Relaxed structures from a DFT study of Cl on S's site beside Cl on S's site in the same plane in free-standing monolayer 2H-WS2

They can include metastable forms and reference structures, such as a clean host or a free molecule. Learned potentials proposed many of the starting structures, and made any amorphous part.

A slab (Cl2S70W36, charge +2), relaxed in r2SCAN+rVV10:
108
Lattice="19.0199 0 0 -9.5099 16.4717 0 0 0 19" pbc="T T F"
S 6.335 1.837 7.883
S 9.514 1.835 7.878
S 12.695 1.84 7.892
S 15.875 1.843 7.909
S 3.155 1.851 7.904
S 1.587 4.576 7.912
S 4.754 4.58 7.895
S 7.925 4.579 7.882
S 11.097 4.58 7.885
S 14.27 4.59 7.902
S -3.181 7.306 7.899
S 0.01 7.296 7.903
S 3.174 7.317 7.895
S 6.342 7.321 7.883
S 9.51 7.322 7.882
S 12.677 7.321 7.891
S -1.585 10.049 7.887
S -4.759 10.061 7.884
S 1.588 10.058 7.884
S 4.759 10.063 7.881
S 7.927 10.065 7.882
S 11.092 10.064 7.883
S -6.346 12.81 7.885
S -3.175 12.808 7.878
S 0.001 12.807 7.875
S 3.177 12.811 7.878
S 6.346 12.81 7.886
S 9.509 12.809 7.891
S -7.943 15.554 7.899
S -4.769 15.564 7.886
S -1.587 15.559 7.875
S 1.594 15.56 7.877
S 4.772 15.563 7.892
S 7.941 15.552 7.904
S -0.012 1.825 7.959
S -1.595 4.566 7.96
W 6.338 0.003 9.442
W 9.512 0.002 9.438
W 12.686 0.002 9.448
W 7.927 2.748 9.443
W 11.096 2.75 9.447
W 9.509 5.493 9.447
W 7.926 8.236 9.447
W -3.172 10.978 9.444
W 0.002 10.977 9.442
W 3.174 10.98 9.443
W 6.342 10.978 9.447
W 12.676 10.979 9.447
W -4.759 13.726 9.444
W -1.586 13.725 9.436
W 1.588 13.726 9.438
W 4.761 13.724 9.447
W 3.157 0.007 9.459
W 15.862 0.002 9.47
W 17.412 2.732 9.49
W 1.598 2.761 9.484
W 4.76 2.75 9.461
W 14.274 2.754 9.47
W 0.02 5.494 9.483
W 3.18 5.496 9.471
W 6.345 5.494 9.451
W 12.672 5.494 9.461
W 15.82 5.507 9.479
W -1.585 8.22 9.459
W 1.592 8.236 9.46
W 4.761 8.237 9.451
W 11.091 8.237 9.45
W 14.258 8.239 9.459
W 9.51 10.977 9.45
W 7.925 13.716 9.462
W 11.094 13.719 9.459
W 9.511 16.438 9.48
S 3.186 1.83 11.03
S 6.351 1.828 11.011
S 9.511 1.828 11.005
S 12.674 1.83 11.015
S 15.83 1.818 11.046
S 1.608 4.588 11.042
S 4.774 4.58 11.025
S 7.929 4.575 11.011
S 11.084 4.575 11.016
S 14.241 4.583 11.036
S -3.181 7.34 11.03
S 0.01 7.334 11.031
S 3.184 7.334 11.025
S 6.346 7.324 11.015
S 9.507 7.321 11.013
S 12.668 7.328 11.022
S -4.757 10.074 11.014
S -1.584 10.066 11.009
S 1.589 10.075 11.011
S 4.757 10.069 11.012
S 7.925 10.063 11.013
S 11.094 10.065 11.015
S -6.334 12.805 11.014
S -3.168 12.812 11.004
S 0 12.812 11.001
S 3.169 12.811 11.005
S 6.335 12.801 11.017
S 9.511 12.797 11.022
S -7.912 15.537 11.03
S 7.92 15.531 11.035
S -4.754 15.557 11.009
S -1.583 15.555 11
S 1.585 15.555 11.003
S 4.752 15.55 11.016
Cl 0.005 1.82 11.125
Cl -1.592 4.586 11.124

A slab (Cl2S70W36, net moment 2 μB), relaxed in r2SCAN+rVV10:
108
Lattice="19.0199 0 0 -9.5099 16.4717 0 0 0 19" pbc="T T F"
S 15.754 1.773 7.784
S 6.335 1.833 7.91
S 9.497 1.829 7.895
S 12.648 1.826 7.879
S 3.166 1.853 7.926
S 1.614 4.591 7.939
S 4.766 4.583 7.922
S 7.931 4.58 7.908
S 11.1 4.582 7.903
S 14.278 4.595 7.911
S -3.169 7.297 7.929
S 0.019 7.305 7.925
S 3.183 7.325 7.922
S 6.35 7.326 7.913
S 9.518 7.326 7.911
S 12.687 7.322 7.917
S -1.586 10.047 7.917
S -4.753 10.06 7.916
S 1.586 10.059 7.91
S 4.763 10.068 7.908
S 7.934 10.07 7.911
S 11.1 10.068 7.915
S -6.344 12.814 7.916
S -3.178 12.806 7.909
S -0.01 12.8 7.901
S 3.163 12.8 7.896
S 6.349 12.811 7.904
S 9.515 12.816 7.918
S 1.568 15.546 7.887
S 4.736 15.53 7.879
S -7.945 15.568 7.93
S -4.771 15.564 7.917
S -1.599 15.552 7.9
S 7.949 15.557 7.911
S 0.018 1.846 7.967
S -1.561 4.584 7.965
W 17.254 2.643 9.314
W 14.246 2.725 9.433
W 3.155 16.462 9.442
W 6.314 16.465 9.434
W -0.001 0.002 9.5
W 3.159 0.012 9.488
W 6.337 0.002 9.471
W 4.766 2.748 9.485
W 7.926 2.746 9.467
W 11.083 2.742 9.456
W 1.635 2.791 9.503
W -3.168 5.488 9.499
W 0.065 5.51 9.502
W 3.196 5.505 9.497
W 6.355 5.497 9.477
W 9.517 5.493 9.47
W 12.683 5.488 9.476
W -4.752 8.235 9.485
W -1.579 8.22 9.488
W 1.594 8.243 9.485
W 4.769 8.245 9.477
W 7.934 8.24 9.474
W 11.101 8.237 9.478
W -6.337 10.982 9.478
W -3.17 10.977 9.475
W 0 10.976 9.471
W 3.172 10.981 9.468
W 6.346 10.985 9.47
W 9.515 10.984 9.478
W -7.924 13.728 9.486
W -4.757 13.728 9.475
W -1.59 13.723 9.465
W 1.578 13.721 9.457
W 4.747 13.717 9.456
W 7.925 13.729 9.476
W -0.008 16.467 9.456
S 6.353 1.828 11.038
S 9.509 1.823 11.024
S 12.67 1.819 11.006
S 15.817 1.811 11.01
S 14.256 4.547 11.03
S 4.786 4.582 11.049
S 7.938 4.574 11.034
S 11.096 4.566 11.029
S 3.192 7.343 11.049
S 6.354 7.328 11.039
S 9.516 7.32 11.037
S 12.681 7.316 11.043
S -4.752 10.069 11.042
S -1.582 10.063 11.038
S 1.59 10.077 11.038
S 4.761 10.077 11.034
S 7.928 10.071 11.037
S 11.099 10.067 11.041
S -6.335 12.811 11.042
S -3.169 12.811 11.034
S -0.002 12.811 11.026
S 3.164 12.813 11.024
S 6.333 12.816 11.029
S 9.507 12.813 11.043
S -4.756 15.559 11.038
S -1.585 15.554 11.026
S 1.58 15.553 11.014
S 4.741 15.552 11.006
S 7.897 15.562 11.03
S 3.198 1.836 11.058
S 1.636 4.604 11.075
S -3.174 7.321 11.052
S 0.02 7.341 11.058
S -7.925 15.552 11.052
Cl 0.081 1.819 11.216
Cl -1.553 4.649 11.214

A slab (Cl2S70W36), relaxed in r2SCAN+rVV10:
108
Lattice="19.0199 0 0 -9.5099 16.4717 0 0 0 19" pbc="T T F"
S 15.855 1.824 7.649
S 0.012 1.789 7.705
S 6.329 1.829 7.714
S 9.507 1.833 7.698
S 12.683 1.837 7.682
S -1.608 4.609 7.691
S 4.738 4.572 7.732
S 7.913 4.577 7.713
S 11.086 4.584 7.698
S 14.255 4.6 7.685
S -3.187 7.326 7.693
S 0.013 7.301 7.706
S 3.163 7.295 7.732
S 6.332 7.318 7.722
S 9.501 7.327 7.713
S 12.67 7.333 7.705
S -4.761 10.07 7.708
S -1.584 10.061 7.702
S 1.592 10.059 7.71
S 4.759 10.061 7.719
S 7.924 10.07 7.723
S 11.088 10.073 7.718
S -6.345 12.818 7.721
S -3.174 12.814 7.708
S 0.004 12.809 7.7
S 3.182 12.809 7.708
S 6.36 12.821 7.729
S 9.51 12.818 7.734
S -4.773 15.566 7.726
S -1.589 15.558 7.704
S 1.592 15.557 7.694
S 4.777 15.555 7.698
S 3.114 1.849 7.783
S 1.574 4.521 7.76
S -7.957 15.579 7.781
S 7.982 15.574 7.758
W -1.564 2.747 9.134
W 12.693 0.007 9.25
W 14.276 2.762 9.229
W 15.825 5.516 9.249
W 9.517 0.001 9.259
W 15.866 0.013 9.259
W 4.766 2.749 9.295
W 7.926 2.742 9.271
W 11.101 2.747 9.254
W -0.019 5.486 9.265
W 3.166 5.472 9.31
W 6.333 5.488 9.285
W 9.505 5.492 9.27
W 12.671 5.498 9.261
W -4.759 8.24 9.271
W -1.589 8.224 9.261
W 1.581 8.233 9.28
W 4.749 8.231 9.286
W 7.92 8.236 9.282
W 11.089 8.239 9.275
W -6.339 10.981 9.278
W -3.169 10.979 9.266
W 0.003 10.979 9.265
W 3.172 10.981 9.274
W 6.34 10.983 9.285
W 9.508 10.983 9.29
W -4.752 13.727 9.281
W -1.58 13.725 9.264
W 1.591 13.728 9.261
W 4.761 13.734 9.273
W 7.939 13.729 9.308
W 11.098 13.711 9.301
W -6.338 16.467 9.318
W -3.169 16.47 9.277
W 0.009 0.059 9.377
W 1.486 2.69 9.368
S 6.357 1.823 10.846
S 9.523 1.829 10.823
S 12.704 1.84 10.807
S 15.916 1.863 10.768
S 7.928 4.571 10.836
S 11.094 4.572 10.823
S 14.256 4.574 10.809
S -3.174 7.324 10.832
S -0.009 7.315 10.828
S 6.337 7.319 10.847
S 9.508 7.317 10.838
S 12.675 7.321 10.833
S -4.751 10.066 10.834
S -1.583 10.058 10.824
S 1.582 10.071 10.835
S 4.75 10.067 10.844
S 7.921 10.064 10.848
S 11.097 10.063 10.844
S -3.159 12.807 10.831
S 0.006 12.812 10.824
S 3.17 12.818 10.831
S 6.334 12.815 10.848
S -1.571 15.555 10.827
S 1.598 15.564 10.816
S 4.763 15.576 10.82
S 3.194 1.833 10.865
Cl -1.583 4.537 10.894
S 1.553 4.575 10.871
S 4.76 4.571 10.862
S 3.161 7.32 10.851
S -6.324 12.8 10.851
S 9.514 12.802 10.867
S -7.899 15.519 10.877
S -4.736 15.549 10.856
S 7.902 15.566 10.872
Cl 0.274 1.647 11.351

A slab (Cl2S70W36), relaxed in r2SCAN+rVV10:
108
Lattice="19.0199 0 0 -9.5099 16.4717 0 0 0 19" pbc="T T F"
S 0.028 1.843 7.608
S 6.341 12.804 7.649
S 9.516 12.798 7.65
S 7.927 15.542 7.609
S -7.924 15.552 7.634
S 6.327 1.836 7.695
S 9.516 1.835 7.687
S 12.709 1.846 7.696
S 3.121 1.869 7.731
S 15.911 1.877 7.723
S 4.754 4.572 7.698
S 7.927 4.573 7.691
S 11.103 4.576 7.697
S 14.27 4.586 7.713
S -3.171 7.297 7.7
S 0.002 7.274 7.713
S 3.165 7.309 7.693
S 6.341 7.314 7.683
S 9.515 7.315 7.684
S 12.686 7.317 7.698
S -1.585 10.042 7.692
S 1.581 10.049 7.681
S -4.752 10.056 7.684
S 4.754 10.058 7.668
S 7.927 10.056 7.665
S 11.102 10.057 7.673
S -6.333 12.805 7.661
S -3.171 12.807 7.675
S -0.003 12.805 7.673
S 3.167 12.807 7.662
S -4.767 15.57 7.678
S -1.589 15.56 7.68
S 1.587 15.562 7.674
S 4.759 15.566 7.656
S -1.581 4.476 7.845
S 1.573 4.539 7.758
W 18.987 0.032 9.126
W 3.145 0.005 9.237
W 6.331 -0.001 9.246
W 9.512 -0.001 9.242
W 12.693 -0.001 9.235
W 4.758 8.238 9.243
W 7.927 8.236 9.239
W 11.095 8.238 9.248
W -6.34 10.984 9.236
W -3.172 10.979 9.244
W 0.001 10.976 9.241
W 3.173 10.979 9.23
W 6.343 10.982 9.223
W 9.511 10.979 9.224
W -4.762 13.729 9.232
W -1.586 13.725 9.236
W 1.587 13.724 9.229
W 4.762 13.726 9.215
W 7.932 13.725 9.203
W 11.092 13.722 9.209
W 6.362 16.459 9.213
W -1.421 2.558 9.327
W 1.494 2.697 9.335
W 7.927 2.743 9.252
W 11.105 2.742 9.255
W 4.755 2.758 9.271
W 14.276 2.77 9.275
W 0.022 5.49 9.31
W 3.192 5.494 9.273
W 6.343 5.49 9.254
W 9.511 5.49 9.253
W 12.678 5.494 9.27
W 15.81 5.515 9.285
W -4.75 8.238 9.263
W -1.585 8.215 9.267
W 1.585 8.23 9.261
S 3.169 1.813 10.829
S 6.343 1.822 10.816
S 9.515 1.823 10.811
S 12.692 1.817 10.815
S 15.877 1.78 10.824
S 1.622 4.6 10.847
S 4.772 4.58 10.834
S 7.929 4.573 10.816
S 11.088 4.571 10.822
S 14.245 4.579 10.846
S -3.177 7.34 10.848
S 0.009 7.338 10.843
S 3.184 7.337 10.822
S 6.346 7.329 10.808
S 9.508 7.326 10.81
S 12.671 7.333 10.823
S -4.76 10.08 10.81
S -1.584 10.069 10.808
S 1.592 10.076 10.804
S 4.762 10.077 10.794
S 7.926 10.074 10.791
S 11.091 10.077 10.799
S -6.352 12.824 10.792
S -3.175 12.816 10.798
S 0.004 12.812 10.797
S 3.18 12.815 10.785
S 6.351 12.821 10.777
S 9.509 12.817 10.774
S 4.777 15.548 10.78
S -7.99 15.589 10.75
S -4.776 15.555 10.798
S -1.587 15.552 10.802
S 1.594 15.551 10.795
S 7.958 15.581 10.762
Cl -1.596 4.572 10.937
Cl 0.082 2.131 11.392

A slab (Cl2S70W36), relaxed in r2SCAN+rVV10:
108
Lattice="19.0199 0 0 -9.5099 16.4717 0 0 0 19" pbc="T T F"
S 1.683 4.629 7.72
S 3.165 1.83 7.818
S 6.35 1.824 7.836
S 4.792 4.582 7.821
S 7.946 4.574 7.849
S -0.001 7.313 7.817
S 3.196 7.346 7.82
S 6.361 7.33 7.84
S 1.587 10.075 7.835
S 4.767 10.081 7.847
S 9.52 1.827 7.861
S 12.697 1.833 7.895
S 15.874 1.843 7.939
S 11.11 4.572 7.875
S 14.285 4.574 7.918
S -3.182 7.275 7.898
S 9.524 7.322 7.864
S 12.687 7.313 7.886
S -1.593 10.045 7.864
S -4.756 10.054 7.88
S 7.936 10.074 7.863
S 11.1 10.066 7.875
S -6.349 12.814 7.88
S -3.178 12.805 7.867
S -0.004 12.809 7.857
S 3.174 12.819 7.86
S 6.346 12.823 7.874
S 9.509 12.819 7.886
S -7.968 15.566 7.899
S -4.775 15.557 7.865
S -1.587 15.552 7.857
S 1.591 15.559 7.867
S 4.768 15.567 7.894
S 7.936 15.572 7.918
S -0.051 1.841 7.962
S -1.599 4.522 7.963
W 1.592 2.895 9.292
W 0.135 5.418 9.291
W 3.145 0.008 9.425
W 6.335 0.005 9.413
W 7.924 2.743 9.412
W 11.091 2.742 9.439
W 4.762 2.752 9.381
W 3.201 5.506 9.375
W 6.356 5.497 9.4
W 9.515 5.49 9.425
W -1.589 8.206 9.424
W 1.596 8.235 9.38
W 4.77 8.243 9.399
W 7.932 8.238 9.419
W 11.097 8.236 9.438
W -6.339 10.979 9.439
W -3.166 10.975 9.432
W 0.004 10.97 9.411
W 3.169 10.978 9.41
W 6.344 10.983 9.424
W 9.513 10.98 9.438
W -4.757 13.73 9.432
W -1.589 13.722 9.421
W 1.582 13.722 9.422
W 4.753 13.721 9.438
W -0.003 16.468 9.423
W 3.165 16.467 9.447
W 14.264 2.74 9.487
W 12.675 5.486 9.456
W 15.833 5.488 9.503
W 14.266 8.229 9.453
W 7.921 13.721 9.456
W 11.091 13.727 9.454
W 6.337 16.47 9.486
W 9.501 16.455 9.504
W 17.391 2.717 9.554
S 3.11 1.897 10.908
S 4.766 4.578 10.948
S 0.029 7.232 10.907
S 3.179 7.326 10.947
S 6.323 1.838 10.968
S 9.494 1.825 10.987
S 12.653 1.819 11.019
S 1.615 4.591 10.972
S 7.921 4.573 10.975
S 11.077 4.571 11.003
S 14.227 4.578 11.042
S -3.163 7.34 11.022
S 6.341 7.32 10.97
S 9.505 7.319 10.99
S 12.672 7.324 11.013
S -1.569 10.046 10.98
S 1.585 10.044 10.966
S -4.75 10.071 11.002
S 4.753 10.061 10.973
S 7.922 10.06 10.99
S 11.096 10.065 11.002
S -6.331 12.81 11.003
S -3.167 12.811 10.992
S -0.003 12.799 10.979
S 3.159 12.796 10.985
S 6.329 12.795 11.002
S 9.51 12.799 11.013
S -7.903 15.549 11.023
S 1.57 15.545 10.993
S 4.734 15.535 11.018
S 7.91 15.519 11.042
S -4.762 15.576 10.982
S -1.595 15.556 10.98
S 15.793 1.795 11.081
Cl -0.115 1.732 11.28
Cl -1.726 4.521 11.279

A slab (Cl2S70W36, charge +1, net moment 1 μB), relaxed in r2SCAN+rVV10:
108
Lattice="19.0199 0 0 -9.5099 16.4717 0 0 0 19" pbc="T T F"
S 6.334 1.832 7.837
S 9.509 1.833 7.825
S 12.683 1.838 7.819
S 15.855 1.828 7.804
S 4.747 4.576 7.85
S 7.92 4.578 7.833
S 11.092 4.584 7.829
S 14.263 4.6 7.834
S -3.183 7.319 7.841
S 3.169 7.311 7.85
S 6.338 7.32 7.839
S 9.507 7.325 7.836
S 12.675 7.329 7.839
S -4.758 10.066 7.84
S -1.585 10.055 7.839
S 1.588 10.059 7.837
S 4.758 10.062 7.838
S 7.927 10.066 7.841
S 11.092 10.068 7.841
S -6.344 12.812 7.845
S -3.173 12.809 7.835
S 0.001 12.807 7.829
S 3.177 12.808 7.83
S 6.351 12.81 7.842
S -4.767 15.561 7.845
S -1.588 15.556 7.828
S 1.591 15.557 7.822
S 4.772 15.555 7.828
S -0.002 1.807 7.901
S 3.15 1.843 7.866
S -1.605 4.602 7.864
S 1.581 4.56 7.87
S 0.01 7.299 7.851
S 9.513 12.81 7.851
S -7.94 15.555 7.866
S 7.956 15.55 7.861
W 17.406 2.754 9.331
W 3.164 0.001 9.422
W 6.341 0 9.398
W 9.514 0.001 9.386
W 12.688 0.005 9.383
W 4.761 2.746 9.413
W 7.927 2.746 9.393
W 11.097 2.748 9.386
W 14.266 2.759 9.38
W 0.004 5.487 9.421
W 3.171 5.489 9.425
W 6.34 5.491 9.404
W 9.507 5.493 9.396
W 12.671 5.499 9.401
W 15.824 5.516 9.411
W -1.588 8.224 9.406
W 1.589 8.237 9.41
W 4.757 8.234 9.405
W 7.924 8.235 9.402
W 11.091 8.238 9.403
W 14.259 8.24 9.409
W -3.17 10.979 9.399
W 0.002 10.978 9.396
W 3.173 10.981 9.398
W 6.341 10.978 9.403
W 9.51 10.978 9.409
W 12.679 10.98 9.405
W -4.754 13.725 9.403
W -1.583 13.725 9.391
W 1.589 13.727 9.388
W 4.759 13.726 9.396
W 7.93 13.718 9.419
W 11.098 13.717 9.42
W 6.355 16.468 9.397
W 1.586 2.74 9.451
W 9.521 16.447 9.454
S 12.687 1.834 10.946
S 15.865 1.842 10.93
S 1.592 15.561 10.946
S 3.199 1.829 10.987
S 6.354 1.827 10.964
S 9.517 1.829 10.951
S 1.593 4.584 10.993
S 4.768 4.576 10.977
S 7.929 4.573 10.961
S 11.088 4.572 10.957
S 14.245 4.575 10.961
S -3.18 7.336 10.978
S 0.005 7.328 10.972
S 3.176 7.329 10.976
S 6.342 7.32 10.968
S 9.507 7.318 10.964
S 12.671 7.324 10.969
S -4.754 10.072 10.967
S -1.583 10.064 10.961
S 1.587 10.074 10.964
S 4.754 10.067 10.965
S 7.923 10.062 10.969
S 11.095 10.063 10.97
S -6.329 12.803 10.972
S -3.163 12.811 10.96
S 0.004 12.814 10.953
S 3.17 12.815 10.957
S 6.332 12.805 10.968
S 9.512 12.798 10.982
S -7.904 15.528 10.996
S 7.91 15.54 10.986
S -4.746 15.554 10.969
S -1.577 15.556 10.953
S 4.756 15.562 10.953
Cl -1.589 4.597 11.083
Cl 0.117 1.763 11.196

A slab (Cl2S70W36, charge +2), relaxed in HSE06:
108
Lattice="18.9535 0 0 -9.4768 16.4142 0 0 0 19" pbc="T T F"
S 3.143 1.843 7.911
S 6.313 1.829 7.891
S 9.48 1.828 7.886
S 12.649 1.833 7.9
S 15.819 1.837 7.919
S 1.58 4.559 7.919
S 4.736 4.563 7.901
S 7.897 4.563 7.888
S 11.058 4.564 7.892
S 14.22 4.574 7.91
S -3.17 7.28 7.905
S 0.009 7.271 7.909
S 3.161 7.291 7.901
S 6.319 7.296 7.89
S 9.476 7.297 7.889
S 12.633 7.295 7.897
S -4.743 10.026 7.891
S -1.581 10.016 7.893
S 1.582 10.024 7.891
S 4.741 10.029 7.889
S 7.898 10.03 7.89
S 11.053 10.03 7.89
S -6.324 12.766 7.892
S -3.164 12.765 7.885
S 0.001 12.763 7.883
S 3.165 12.767 7.887
S 6.323 12.766 7.894
S 9.475 12.765 7.899
S -7.916 15.5 7.908
S -4.752 15.509 7.895
S -1.582 15.505 7.884
S 1.587 15.506 7.886
S 4.753 15.508 7.901
S 7.912 15.499 7.913
S -0.013 1.819 7.965
S -1.59 4.549 7.964
W 6.316 0.002 9.446
W 9.478 0.001 9.442
W 7.899 2.738 9.446
W 9.475 5.474 9.449
W 7.898 8.207 9.449
W -3.161 10.94 9.447
W 0.001 10.94 9.445
W 3.162 10.942 9.447
W -4.742 13.678 9.448
W -1.581 13.678 9.44
W 1.581 13.679 9.442
W 3.147 0.006 9.463
W 12.64 0.002 9.452
W 15.805 0.002 9.475
W 1.591 2.749 9.487
W 4.742 2.74 9.462
W 11.057 2.74 9.45
W 14.223 2.743 9.474
W 17.353 2.723 9.495
W 0.018 5.475 9.486
W 3.167 5.476 9.472
W 6.322 5.475 9.452
W 12.627 5.475 9.463
W 15.767 5.487 9.481
W -1.58 8.193 9.46
W 1.585 8.208 9.461
W 4.743 8.208 9.453
W 11.052 8.208 9.452
W 14.208 8.21 9.46
W 6.319 10.94 9.45
W 9.476 10.939 9.453
W 12.632 10.941 9.45
W 4.742 13.676 9.452
W 7.896 13.669 9.466
W 11.056 13.671 9.462
W 9.477 16.382 9.484
S 3.178 1.824 11.029
S 6.328 1.821 11.009
S 9.476 1.822 11.004
S 12.628 1.823 11.015
S 15.771 1.81 11.045
S 1.603 4.574 11.04
S 4.756 4.564 11.022
S 7.9 4.559 11.009
S 11.044 4.559 11.014
S 14.189 4.567 11.033
S -3.171 7.317 11.027
S 0.009 7.311 11.028
S 3.171 7.308 11.022
S 6.323 7.298 11.012
S 9.473 7.295 11.01
S 12.624 7.302 11.018
S -4.741 10.039 11.011
S -1.579 10.032 11.007
S 1.582 10.04 11.009
S 4.739 10.033 11.009
S 7.896 10.027 11.011
S 11.055 10.029 11.012
S -6.312 12.76 11.012
S -3.157 12.767 11.002
S -0.001 12.768 11
S 3.156 12.766 11.005
S 6.311 12.756 11.016
S 9.477 12.752 11.021
S -7.884 15.481 11.03
S -4.737 15.502 11.008
S -1.578 15.501 11
S 1.577 15.501 11.003
S 4.733 15.495 11.016
S 7.891 15.476 11.035
Cl 0.007 1.811 11.117
Cl -1.586 4.572 11.115

A slab (Cl2S70W36), relaxed in HSE06:
108
Lattice="18.9535 0 0 -9.4768 16.4142 0 0 0 19" pbc="T T F"
S 1.677 4.621 7.711
S 3.153 1.824 7.809
S 6.328 1.819 7.827
S 4.776 4.568 7.811
S 7.919 4.56 7.84
S -0.002 7.29 7.811
S 3.185 7.325 7.812
S 6.34 7.308 7.832
S 1.581 10.042 7.828
S 4.75 10.049 7.841
S 9.487 1.822 7.855
S 12.654 1.828 7.892
S 15.823 1.838 7.945
S 11.073 4.557 7.87
S 14.239 4.558 7.918
S -3.17 7.248 7.895
S 9.492 7.299 7.857
S 12.644 7.287 7.88
S -4.739 10.019 7.874
S -1.588 10.011 7.858
S 7.908 10.042 7.857
S 11.061 10.033 7.869
S -6.328 12.771 7.875
S -3.168 12.761 7.86
S -0.004 12.766 7.851
S 3.163 12.776 7.855
S 6.324 12.781 7.87
S 9.475 12.777 7.881
S -7.945 15.515 7.897
S -4.761 15.504 7.858
S -1.583 15.499 7.85
S 1.586 15.506 7.863
S 4.751 15.515 7.892
S 7.908 15.522 7.92
S -0.058 1.835 7.956
S -1.594 4.499 7.958
W 1.58 2.891 9.272
W 0.132 5.401 9.28
W 3.131 0.01 9.415
W 6.311 0.007 9.4
W 4.744 2.745 9.367
W 7.895 2.735 9.399
W 11.052 2.734 9.429
W 3.192 5.491 9.361
W 6.334 5.479 9.386
W 9.482 5.472 9.413
W 12.631 5.469 9.447
W -1.583 8.179 9.415
W 1.591 8.209 9.369
W 4.754 8.217 9.387
W 7.905 8.211 9.407
W 11.059 8.208 9.427
W 14.216 8.201 9.443
W -6.318 10.942 9.429
W -3.156 10.938 9.421
W 0.003 10.933 9.401
W 3.158 10.941 9.4
W 6.321 10.946 9.414
W 9.48 10.943 9.428
W -4.741 13.683 9.421
W -1.585 13.676 9.41
W 1.575 13.676 9.413
W 4.735 13.675 9.43
W 7.893 13.674 9.448
W 11.051 13.681 9.445
W -0.005 16.412 9.412
W 3.153 16.41 9.44
W 14.212 2.731 9.481
W 15.782 5.469 9.498
W 6.312 16.412 9.483
W 9.467 16.403 9.502
W 17.335 2.706 9.559
S 6.298 1.835 10.949
S 3.093 1.898 10.887
S 4.75 4.564 10.929
S 0.032 7.208 10.892
S 3.169 7.302 10.93
S 9.458 1.82 10.971
S 12.605 1.813 11.007
S 1.612 4.577 10.952
S 7.893 4.559 10.957
S 11.038 4.557 10.988
S 14.176 4.564 11.03
S -3.151 7.319 11.009
S 6.319 7.295 10.953
S 9.472 7.294 10.974
S 12.627 7.3 10.998
S -4.733 10.037 10.987
S -1.564 10.013 10.966
S 1.58 10.01 10.951
S 4.736 10.027 10.958
S 7.895 10.026 10.974
S 11.057 10.031 10.987
S -6.309 12.766 10.988
S -3.157 12.768 10.976
S -0.005 12.755 10.964
S 3.147 12.752 10.972
S 6.306 12.75 10.989
S 9.477 12.755 11
S -7.872 15.496 11.01
S -4.746 15.524 10.966
S -1.592 15.504 10.963
S 1.561 15.492 10.979
S 4.714 15.48 11.008
S 7.88 15.462 11.032
S 15.732 1.788 11.073
Cl -0.136 1.709 11.289
Cl -1.725 4.506 11.27

A slab (Cl2S70W36), relaxed in HSE06:
108
Lattice="18.9535 0 0 -9.4768 16.4142 0 0 0 19" pbc="T T F"
S 6.304 1.822 7.732
S 9.471 1.826 7.711
S 12.633 1.828 7.691
S 15.79 1.809 7.657
S -1.603 4.613 7.69
S 7.881 4.561 7.728
S 11.043 4.568 7.71
S 14.203 4.586 7.696
S -3.178 7.303 7.707
S 0.012 7.28 7.721
S 6.307 7.292 7.739
S 9.464 7.301 7.727
S 12.623 7.308 7.716
S -4.746 10.036 7.721
S -1.579 10.028 7.716
S 1.586 10.024 7.726
S 4.741 10.025 7.737
S 7.894 10.034 7.74
S 11.046 10.039 7.733
S -6.324 12.773 7.738
S -3.164 12.769 7.722
S 0.003 12.764 7.715
S 3.17 12.764 7.723
S 6.337 12.775 7.746
S -4.756 15.51 7.743
S -1.585 15.503 7.719
S 1.584 15.501 7.707
S 4.759 15.498 7.713
S 0.016 1.781 7.752
S 3.107 1.837 7.801
S 1.568 4.502 7.783
S 4.717 4.554 7.752
S 3.151 7.268 7.75
S 9.475 12.774 7.752
S -7.926 15.521 7.799
S 7.957 15.518 7.779
W -1.581 2.762 9.13
W 14.22 2.751 9.232
W 9.482 0.001 9.267
W 12.645 0.006 9.257
W 15.809 0.011 9.271
W 4.746 2.736 9.31
W 7.898 2.732 9.281
W 11.059 2.737 9.261
W -0.025 5.471 9.274
W 3.149 5.453 9.325
W 6.308 5.468 9.298
W 9.469 5.473 9.278
W 12.625 5.479 9.266
W 15.771 5.496 9.257
W -1.585 8.199 9.271
W 1.575 8.205 9.292
W 4.731 8.202 9.299
W 7.89 8.206 9.293
W 11.049 8.21 9.284
W 14.209 8.212 9.279
W -6.318 10.942 9.288
W -3.159 10.94 9.276
W 0.001 10.941 9.275
W 3.16 10.943 9.286
W 6.316 10.944 9.298
W 9.473 10.944 9.301
W -4.735 13.677 9.292
W -1.575 13.677 9.274
W 1.584 13.68 9.271
W 4.743 13.685 9.285
W 7.909 13.681 9.322
W 11.06 13.663 9.315
W -6.313 16.406 9.334
W -3.157 16.411 9.289
W 0.016 0.036 9.399
W 1.508 2.682 9.391
S 9.49 1.822 10.827
S 12.657 1.834 10.808
S 15.855 1.863 10.767
S 7.9 4.554 10.842
S 11.054 4.556 10.825
S 14.202 4.556 10.809
S -3.166 7.3 10.834
S -0.012 7.294 10.834
S 9.474 7.291 10.843
S 12.629 7.294 10.835
S -4.735 10.03 10.839
S -1.579 10.024 10.83
S 1.575 10.037 10.842
S 11.058 10.026 10.849
S -3.147 12.761 10.837
S 0.005 12.767 10.83
S 3.157 12.774 10.838
S -1.565 15.499 10.833
S 1.591 15.51 10.821
S 4.742 15.522 10.826
S 3.195 1.819 10.882
S 6.337 1.816 10.852
Cl -1.584 4.524 10.89
S 1.543 4.563 10.882
S 4.742 4.554 10.871
S 3.148 7.296 10.86
S 6.313 7.293 10.855
S 4.732 10.032 10.852
S 7.892 10.027 10.856
S -6.301 12.751 10.857
S 6.308 12.769 10.857
S 9.48 12.755 10.875
S -7.863 15.454 10.892
S -4.716 15.49 10.865
S 7.867 15.508 10.883
Cl 0.299 1.623 11.343
